Relaxed structures from a DFT study of the reaction SiCl2(g) → SiCl2* (addition to dangling bonds; the Si atom bridges the two sites) at the two atoms of the upper terrace's last dimer (bare Si and bare Si) on clean Si(001)-2×1 with rebonded SB steps

They can include metastable forms and reference structures, such as a clean host or a free molecule. Learned potentials proposed many of the starting structures, and made any amorphous part.

A slab (H64Si204), relaxed in r2SCAN+rVV10 with the first 128 atoms held:
268
Lattice="15.3748 0 0 0 30.7495 0 0 0 27.5" pbc="T T F"
H 1.922 0.789 6
H 5.766 0.789 6
H 9.609 0.789 6
H 13.453 0.789 6
H 1.922 3.055 6
H 5.766 3.055 6
H 9.609 3.055 6
H 13.453 3.055 6
H 1.922 4.633 6
H 5.766 4.633 6
H 9.609 4.633 6
H 13.453 4.633 6
H 1.922 6.899 6
H 5.766 6.899 6
H 9.609 6.899 6
H 13.453 6.899 6
H 1.922 8.476 6
H 5.766 8.476 6
H 9.609 8.476 6
H 13.453 8.476 6
H 1.922 10.742 6
H 5.766 10.742 6
H 9.609 10.742 6
H 13.453 10.742 6
H 1.922 12.32 6
H 5.766 12.32 6
H 9.609 12.32 6
H 13.453 12.32 6
H 1.922 14.586 6
H 5.766 14.586 6
H 9.609 14.586 6
H 13.453 14.586 6
H 1.922 16.164 6
H 5.766 16.164 6
H 9.609 16.164 6
H 13.453 16.164 6
H 1.922 18.43 6
H 5.766 18.43 6
H 9.609 18.43 6
H 13.453 18.43 6
H 1.922 20.007 6
H 5.766 20.007 6
H 9.609 20.007 6
H 13.453 20.007 6
H 1.922 22.273 6
H 5.766 22.273 6
H 9.609 22.273 6
H 13.453 22.273 6
H 1.922 23.851 6
H 5.766 23.851 6
H 9.609 23.851 6
H 13.453 23.851 6
H 1.922 26.117 6
H 5.766 26.117 6
H 9.609 26.117 6
H 13.453 26.117 6
H 1.922 27.695 6
H 5.766 27.695 6
H 9.609 27.695 6
H 13.453 27.695 6
H 1.922 29.961 6
H 5.766 29.961 6
H 9.609 29.961 6
H 13.453 29.961 6
Si 1.922 1.922 6.968
Si 5.766 1.922 6.968
Si 9.609 1.922 6.968
Si 13.453 1.922 6.968
Si 1.922 5.766 6.968
Si 5.766 5.766 6.968
Si 9.609 5.766 6.968
Si 13.453 5.766 6.968
Si 1.922 9.609 6.968
Si 5.766 9.609 6.968
Si 9.609 9.609 6.968
Si 13.453 9.609 6.968
Si 1.922 13.453 6.968
Si 5.766 13.453 6.968
Si 9.609 13.453 6.968
Si 13.453 13.453 6.968
Si 1.922 17.297 6.968
Si 5.766 17.297 6.968
Si 9.609 17.297 6.968
Si 13.453 17.297 6.968
Si 1.922 21.14 6.968
Si 5.766 21.14 6.968
Si 9.609 21.14 6.968
Si 13.453 21.14 6.968
Si 1.922 24.984 6.968
Si 5.766 24.984 6.968
Si 9.609 24.984 6.968
Si 13.453 24.984 6.968
Si 1.922 28.828 6.968
Si 5.766 28.828 6.968
Si 9.609 28.828 6.968
Si 13.453 28.828 6.968
Si 0 1.922 8.327
Si 3.844 1.922 8.327
Si 7.687 1.922 8.327
Si 11.531 1.922 8.327
Si 0 5.766 8.327
Si 3.844 5.766 8.327
Si 7.687 5.766 8.327
Si 11.531 5.766 8.327
Si 0 9.609 8.327
Si 3.844 9.609 8.327
Si 7.687 9.609 8.327
Si 11.531 9.609 8.327
Si 0 13.453 8.327
Si 3.844 13.453 8.327
Si 7.687 13.453 8.327
Si 11.531 13.453 8.327
Si 0 17.297 8.327
Si 3.844 17.297 8.327
Si 7.687 17.297 8.327
Si 11.531 17.297 8.327
Si 0 21.14 8.327
Si 3.844 21.14 8.327
Si 7.687 21.14 8.327
Si 11.531 21.14 8.327
Si 0 24.984 8.327
Si 3.844 24.984 8.327
Si 7.687 24.984 8.327
Si 11.531 24.984 8.327
Si 0 28.828 8.327
Si 3.844 28.828 8.327
Si 7.687 28.828 8.327
Si 11.531 28.828 8.327
Si 0 3.834 9.616
Si 7.687 3.834 9.616
Si 3.842 3.854 9.614
Si 11.53 3.854 9.615
Si 0.013 11.529 9.618
Si 3.892 11.514 9.618
Si 7.701 11.529 9.618
Si 11.579 11.514 9.618
Si 0.012 26.907 9.618
Si 3.891 26.923 9.619
Si 7.7 26.908 9.618
Si 11.577 26.923 9.619
Si 3.853 15.376 9.674
Si 7.653 15.374 9.671
Si 11.54 15.376 9.674
Si 15.34 15.374 9.672
Si 3.873 19.218 9.716
Si 7.655 19.219 9.71
Si 11.561 19.219 9.716
Si 15.341 19.219 9.71
Si 3.852 23.061 9.674
Si 7.654 23.063 9.671
Si 11.539 23.061 9.674
Si 15.339 23.063 9.672
Si 3.84 7.709 9.781
Si 7.685 7.704 9.795
Si 11.527 7.709 9.781
Si 15.372 7.704 9.795
Si 3.84 30.737 9.793
Si 7.685 30.724 9.783
Si 11.527 30.736 9.793
Si 15.372 30.724 9.783
Si 1.922 3.844 10.939
Si 5.764 3.844 10.938
Si 9.608 3.843 10.939
Si 13.452 3.842 10.938
Si 1.956 11.49 10.886
Si 9.643 11.491 10.886
Si 1.954 26.948 10.886
Si 9.641 26.946 10.887
Si 5.803 11.569 10.971
Si 13.49 11.569 10.971
Si 1.906 15.357 10.965
Si 9.593 15.357 10.964
Si 1.915 19.218 11.011
Si 9.603 19.219 11.011
Si 1.905 23.08 10.964
Si 9.593 23.081 10.965
Si 5.803 26.869 10.971
Si 13.49 26.867 10.971
Si 5.748 15.409 11.079
Si 13.435 15.41 11.08
Si 5.749 23.028 11.078
Si 13.434 23.027 11.08
Si 1.922 7.734 11.227
Si 5.756 7.748 11.227
Si 9.61 7.734 11.228
Si 13.444 7.748 11.226
Si 5.768 19.218 11.184
Si 13.454 19.219 11.186
Si 1.91 30.703 11.228
Si 5.767 30.688 11.226
Si 9.598 30.701 11.228
Si 13.454 30.687 11.226
Si 1.929 13.385 12.202
Si 9.615 13.387 12.203
Si 1.927 25.051 12.203
Si 9.612 25.051 12.204
Si 1.901 17.267 12.314
Si 9.588 17.268 12.313
Si 1.9 21.17 12.313
Si 9.588 21.171 12.314
Si 5.735 13.451 12.357
Si 13.421 13.452 12.357
Si 5.734 24.987 12.356
Si 13.42 24.985 12.359
Si 1.812 2.01 12.457
Si 5.864 2.003 12.452
Si 9.499 2.009 12.457
Si 13.552 2.002 12.455
Si 2.03 5.677 12.458
Si 5.654 5.684 12.455
Si 9.714 5.677 12.457
Si 13.343 5.684 12.454
Si 2.006 9.791 12.537
Si 9.692 9.792 12.536
Si 1.998 28.646 12.538
Si 9.685 28.645 12.539
Si 5.654 9.809 12.553
Si 13.341 9.809 12.553
Si 5.775 17.254 12.557
Si 13.461 17.255 12.559
Si 5.775 21.183 12.555
Si 13.461 21.182 12.56
Si 5.66 28.628 12.553
Si 13.346 28.626 12.553
Si 3.84 2.903 13.191
Si 11.527 2.899 13.195
Si 7.683 4.785 13.185
Si 15.372 4.788 13.186
Si 7.68 10.698 13.343
Si 15.368 10.699 13.339
Si 15.367 27.731 13.344
Si 7.679 27.736 13.351
Si 3.803 12.934 13.616
Si 11.49 12.932 13.616
Si 0.038 13.157 13.567
Si 7.725 13.155 13.569
Si 0.037 25.277 13.571
Si 7.722 25.281 13.571
Si 3.803 25.508 13.614
Si 11.487 25.505 13.614
Si 0.104 17.102 13.836
Si 3.744 17.125 13.797
Si 7.792 17.096 13.835
Si 11.429 17.124 13.798
Si 0.105 21.337 13.837
Si 3.744 21.316 13.795
Si 7.791 21.339 13.835
Si 11.429 21.312 13.8
Si 7.68 2.557 13.9
Si 15.369 2.561 13.901
Si 3.844 5.131 13.909
Si 11.531 5.129 13.905
Si 3.812 10.444 13.988
Si 11.499 10.444 13.988
Si 3.812 28 13.987
Si 11.499 27.996 13.986
Si 2.874 14.945 14.407
Si 10.559 14.942 14.406
Si 2.874 23.498 14.406
Si 10.557 23.493 14.406
Si 2.913 19.22 14.543
Si 10.596 19.217 14.548
Si 0.691 19.219 14.803
Si 8.373 19.218 14.794
Si 0.65 15.02 15.02
Si 8.336 15.016 15.026
Si 0.65 23.417 15.028
Si 8.335 23.418 15.022
